Relaxed structures from a DFT study of these cases:
- the reaction Ru(EtCp)2 → Ru(EtCp)* + EtCp* (Ru(EtCp)2 = bis(ethylcyclopentadienyl)ruthenium) on amorphous HfO2 with 6.7 OH per nm²
- the reaction O-H* + Ru(EtCp)2 → O-Ru(EtCp)* + EtCpH (Ru(EtCp)2 = bis(ethylcyclopentadienyl)ruthenium) on amorphous HfO2 with 6.7 OH per nm²
- bis(ethylcyclopentadienyl)ruthenium adsorbed on amorphous HfO2 with 6.7 OH per nm²

They can include metastable forms and reference structures, such as a clean host or a free molecule. Learned potentials proposed many of the starting structures, and made any amorphous part.

A slab (C7H22Hf28O63Ru), relaxed in r2SCAN+rVV10 with the first 49 atoms held:
121
Lattice="11.0452 0 0 -0.3012 10.8186 0 0 0 35" pbc="T T F"
H 3.936 6.808 6
O 4.146 7.474 6.655
H 0.503 1.544 7.021
H 2.618 3.776 7.006
O 1.034 0.885 7.479
O 1.971 3.436 7.627
H 6.892 8.544 7.691
O 1.544 9.102 7.87
O 9.528 8.735 8.066
Hf 3.057 7.979 8.209
H 4.377 10.627 8.22
O 2.018 6.307 8.3
O 4.565 9.685 8.312
O 6.901 8.256 8.61
Hf -0.088 9.996 8.558
O 10.165 4.413 8.75
Hf 2.333 1.742 8.914
O 4.261 1.958 8.916
Hf 1.026 4.792 8.981
H 6.879 6.044 8.958
O 9.872 0.572 9.287
O 6.962 5.309 9.578
O 7.57 2.533 9.751
Hf 8.725 8.243 9.782
O 1.72 0.124 9.932
Hf 5.617 9.168 10.042
O 1.548 3.061 10.13
Hf 8.717 4.309 10.109
O 3.958 7.954 10.117
Hf 5.618 2.347 10.356
O 9.403 6.454 10.39
O 10.53 9.066 10.431
O 5.564 0.263 10.567
Hf 8.797 1.012 10.78
O 7.66 9.826 10.836
O 0.983 5.385 10.872
O 5.046 4.194 10.951
O 6.887 7.56 10.973
O 9.74 2.813 11.216
Hf 6.206 5.764 11.69
O 1.466 8.172 11.661
Hf 0.732 10.249 11.7
Hf -0.152 6.857 11.828
Hf 0.517 3.438 11.92
O 7.726 4.499 11.956
O 4.279 2.08 12.061
O 6.846 1.814 12.203
Hf 3.387 7.977 12.179
O 5.192 9.052 12.168
O 9.982 0.167 12.242
O 1.006 1.492 12.357
O 4.188 6.121 12.351
O 2.791 10.181 12.534
Hf 5.117 0.288 12.629
O 10.293 5.041 12.578
Hf 4.042 3.958 12.842
O 9.398 8.095 12.799
Hf 7.368 8.707 12.764
O 2.067 4.012 13.158
O 6.726 6.892 13.482
O 6.675 10.483 13.525
Hf 7.523 3.15 13.559
O 5.822 4.268 13.625
O 0.45 9.911 13.73
O 0.394 6.88 13.918
Hf 10.773 1.057 13.978
O 8.839 1.704 14.233
O -0.078 3.152 14.197
O 3.017 8.131 14.246
O 4.436 0.137 14.518
Hf 10.268 5.167 14.556
O 8.323 4.74 14.713
Hf 10.157 8.599 14.752
Hf 2.253 10.089 14.764
O 3.847 2.776 14.87
O 7.938 8.759 14.852
H 5.887 4.682 15.012
O 1.517 1.224 15.1
Hf 1.879 3.29 15.101
O 3.317 5.273 15.107
Hf 7.895 0.143 15.178
O 6.643 2.042 15.277
Hf 7.444 6.651 15.364
Hf 1.948 6.804 15.382
O 9.614 10.521 15.388
O 9.473 6.838 15.632
O 0.791 5.032 15.791
O 0.994 8.629 15.858
O 6.048 5.041 15.969
Hf 4.857 1.436 16.055
O 6.08 10.696 16.598
H 9.933 2.743 16.733
O 3.071 10.784 16.703
H 5.888 9.772 16.828
Hf 4.183 4.764 16.913
O 6.576 7.541 16.914
Ru 7.12 3.314 17.183
O 2.418 3.535 17.176
O 2.82 6.506 17.246
H 2.741 0.078 17.419
O 5.004 2.941 17.4
H 9.266 5.274 17.416
H 9.094 0.23 17.54
C 9.222 3.037 17.496
H 1.698 4.075 17.532
H 6.035 7.062 17.564
C 8.862 4.364 17.842
H 2.946 7.009 18.053
C 8.468 2.121 18.323
C 8.728 0.659 18.481
O 4.862 5.735 18.542
H 7.808 0.135 18.743
C 7.873 4.307 18.887
H 5.51 5.216 19.028
C 7.636 2.924 19.173
H 10.738 0.92 19.263
H 7.46 5.165 19.398
C 9.81 0.414 19.537
H 9.717 10.166 19.633
H 6.927 2.534 19.891
H 9.495 0.794 20.51

A slab (C14H32Hf28O63Ru), relaxed in r2SCAN+rVV10 with the first 49 atoms held:
138
Lattice="11.0452 0 0 -0.3012 10.8186 0 0 0 35" pbc="T T F"
H 3.936 6.808 6
O 4.146 7.474 6.655
H 0.503 1.544 7.021
H 2.618 3.776 7.005
O 1.034 0.885 7.479
O 1.971 3.436 7.627
H 6.892 8.544 7.691
O 1.544 9.102 7.87
O 9.528 8.735 8.066
Hf 3.057 7.979 8.209
H 4.377 10.627 8.22
O 2.018 6.307 8.3
O 4.565 9.685 8.312
O 6.901 8.256 8.61
Hf -0.088 9.996 8.558
O 10.165 4.413 8.75
Hf 2.333 1.742 8.914
O 4.261 1.958 8.916
Hf 1.026 4.792 8.981
H 6.879 6.044 8.958
O 9.872 0.572 9.287
O 6.962 5.309 9.578
O 7.57 2.533 9.751
Hf 8.725 8.243 9.782
O 1.72 0.124 9.932
Hf 5.617 9.168 10.042
O 1.548 3.061 10.13
Hf 8.717 4.309 10.109
O 3.958 7.954 10.117
Hf 5.618 2.347 10.356
O 9.403 6.454 10.39
O 10.53 9.066 10.431
O 5.564 0.263 10.567
Hf 8.797 1.012 10.78
O 7.66 9.826 10.836
O 0.983 5.385 10.872
O 5.046 4.194 10.951
O 6.887 7.56 10.973
O 9.74 2.813 11.216
Hf 6.206 5.764 11.69
O 1.466 8.172 11.661
Hf 0.732 10.249 11.7
Hf -0.152 6.857 11.828
Hf 0.517 3.438 11.92
O 7.726 4.499 11.956
O 4.279 2.08 12.061
O 6.846 1.814 12.203
Hf 3.387 7.977 12.179
O 5.192 9.052 12.168
O 9.968 0.177 12.241
O 0.995 1.483 12.344
O 4.181 6.113 12.339
O 2.782 10.151 12.539
Hf 5.212 0.303 12.646
O 10.297 5.043 12.597
Hf 4.033 3.986 12.778
O 9.395 8.097 12.804
Hf 7.37 8.74 12.778
O 2.084 3.908 13.164
O 6.735 6.9 13.47
Hf 7.502 3.118 13.608
O 5.787 4.23 13.612
O 6.66 10.458 13.606
O 0.447 9.888 13.704
O 0.382 6.876 13.922
Hf 10.77 1.065 13.978
O -0.082 3.157 14.208
O 3.027 8.119 14.248
O 8.841 1.7 14.286
O 4.329 0.24 14.48
Hf 10.219 5.154 14.583
Hf 2.222 10.071 14.679
O 8.269 4.71 14.765
Hf 10.142 8.577 14.753
H 5.815 4.832 14.924
O 7.941 8.748 14.882
O 3.212 5.252 15.031
O 1.566 1.224 15.085
O 6.57 1.879 15.141
Hf 1.839 3.326 15.141
O 3.887 2.904 15.189
Hf 7.971 0.14 15.347
O 9.656 10.496 15.277
Hf 7.405 6.69 15.355
Hf 1.914 6.815 15.375
O 9.446 6.82 15.64
O 0.759 5.056 15.807
O 5.892 5.283 15.845
O 1.001 8.634 15.85
Hf 4.903 1.401 15.996
H 9.711 3.394 16.489
H 5.937 9.369 16.561
O 5.751 10.355 16.562
Hf 4.171 4.724 16.789
O 6.458 7.707 16.838
O 3.025 10.743 16.8
H 2.516 0.236 17.227
O 2.369 3.57 17.223
O 2.937 6.488 17.196
H 5.888 7.186 17.427
O 5.015 2.85 17.547
H 7.5 3.718 17.461
C 9.598 3.196 17.565
H 1.674 4.112 17.616
C 8.333 0.92 17.656
H 7.333 1.326 17.756
C 9.512 1.72 17.779
H 8.546 5.062 17.934
H 10.505 3.578 18.044
C 8.382 3.985 18.047
H 3.12 7.018 17.976
H 7.732 9.533 18.033
C 8.397 10.385 17.986
C 10.563 0.871 18.126
C 9.768 10.372 18.245
H 0.549 1.188 18.25
Ru 4.349 9.987 18.252
H 5.424 2.818 18.414
H 10.362 9.489 18.444
O 4.976 5.567 18.465
H 5.804 5.21 18.799
H 8.186 3.781 19.105
H 4.807 7.476 19.541
H 2.332 8.589 19.744
C 4.596 8.517 19.76
C 3.277 9.105 19.84
H 6.692 1.417 19.857
H 6.634 9.425 19.935
C 5.561 9.538 19.965
C 3.447 10.499 20.072
C 4.864 10.782 20.129
H 2.961 0.417 20.158
H 5.078 2.08 20.22
C 5.788 1.279 20.457
C 6.151 1.356 21.944
H 6.873 0.58 22.201
H 6.594 2.324 22.18
H 5.268 1.22 22.57

A slab (C14H32Hf28O63Ru), relaxed in r2SCAN+rVV10 with the first 49 atoms held:
138
Lattice="11.0452 0 0 -0.3012 10.8186 0 0 0 35" pbc="T T F"
H 3.936 6.808 6
O 4.147 7.473 6.655
H 0.503 1.544 7.021
H 2.618 3.776 7.005
O 1.034 0.885 7.479
O 1.971 3.436 7.627
H 6.892 8.544 7.691
O 1.544 9.102 7.869
O 9.528 8.735 8.066
Hf 3.057 7.979 8.209
H 4.377 10.627 8.22
O 2.018 6.307 8.3
O 4.565 9.685 8.311
O 6.901 8.257 8.61
Hf -0.088 9.996 8.559
O 10.165 4.413 8.75
Hf 2.333 1.742 8.914
O 4.261 1.958 8.916
Hf 1.026 4.792 8.981
H 6.879 6.044 8.958
O 9.872 0.572 9.287
O 6.962 5.309 9.578
O 7.571 2.533 9.751
Hf 8.725 8.243 9.782
O 1.72 0.124 9.932
Hf 5.617 9.168 10.042
O 1.548 3.061 10.13
Hf 8.717 4.309 10.109
O 3.958 7.954 10.117
Hf 5.618 2.347 10.356
O 9.403 6.454 10.389
O 10.53 9.066 10.431
O 5.564 0.263 10.567
Hf 8.797 1.012 10.78
O 7.66 9.826 10.836
O 0.983 5.385 10.872
O 5.046 4.194 10.951
O 6.887 7.56 10.973
O 9.74 2.813 11.216
Hf 6.206 5.764 11.69
O 1.466 8.172 11.661
Hf 0.733 10.249 11.7
Hf -0.152 6.857 11.828
Hf 0.517 3.438 11.92
O 7.726 4.499 11.956
O 4.279 2.079 12.061
O 6.846 1.814 12.203
Hf 3.387 7.977 12.179
O 5.192 9.052 12.168
O 9.956 0.165 12.265
O 0.98 1.479 12.342
O 4.172 6.112 12.328
O 2.796 10.178 12.547
Hf 5.151 0.299 12.635
O 10.306 5.038 12.603
Hf 7.385 8.696 12.744
Hf 4.024 4.004 12.77
O 9.409 8.089 12.794
O 2.087 3.871 13.166
O 6.729 6.89 13.466
O 6.692 10.458 13.486
Hf 7.489 3.129 13.592
O 5.776 4.238 13.605
O 0.453 9.905 13.731
O 0.397 6.87 13.924
Hf 10.791 1.066 13.995
O -0.069 3.156 14.237
O 3.02 8.112 14.241
O 8.86 1.727 14.263
O 4.431 0.151 14.528
Hf 10.236 5.151 14.592
O 8.28 4.727 14.749
Hf 10.166 8.594 14.756
O 7.946 8.763 14.837
Hf 2.251 10.086 14.762
H 5.811 4.864 14.91
O 3.216 5.198 15.017
Hf 7.913 0.125 15.139
O 1.568 1.224 15.08
O 6.568 1.864 15.089
Hf 1.865 3.33 15.171
O 3.896 2.85 15.286
Hf 7.433 6.694 15.371
Hf 1.945 6.797 15.381
O 9.632 10.522 15.402
O 9.472 6.841 15.631
O 0.767 5.052 15.83
O 5.901 5.303 15.832
O 0.999 8.62 15.866
Hf 4.929 1.335 16.086
H 7.945 2.913 16.616
O 3.118 10.689 16.714
O 6.226 10.682 16.687
Hf 4.22 4.67 16.804
O 6.658 7.623 16.972
H 6.13 9.75 16.96
O 3.01 6.473 17.16
O 2.398 3.569 17.255
C 8.625 3.269 17.373
H 10.21 1.678 17.48
H 2.512 10.745 17.458
O 5.167 2.833 17.575
H 6.074 7.114 17.557
H 1.708 4.101 17.67
C 9.821 2.628 17.824
H 7.704 5.233 17.962
H 3.204 6.937 17.978
H 5.963 2.907 18.127
C 8.498 4.507 18.08
H 10.563 7.039 18.098
H 8.788 10.529 18.229
O 4.961 5.526 18.487
C 10.412 3.467 18.821
H 0.837 6.181 18.889
H 7.543 9.5 18.938
C 9.601 4.638 18.98
H 5.622 5.081 19.025
H 9.218 8.977 18.951
C -0.094 6.725 19.069
C 8.569 9.848 19.054
H 6.487 0.673 19.287
H 0.272 3.251 19.372
Ru 8.445 2.844 19.503
H 0.145 7.618 19.653
C 9.939 5.839 19.8
C 7.007 1.276 20.018
H 9.025 6.406 20.003
H 5.607 2.997 20.35
C 8.789 10.537 20.394
H 9.846 10.793 20.517
C 8.275 0.958 20.602
C 6.554 2.52 20.561
H 10.345 5.527 20.767
H 8.552 9.834 21.203
C 8.597 2.022 21.506
C 7.543 2.983 21.483
H 9.498 2.082 22.1
H 7.498 3.895 22.06
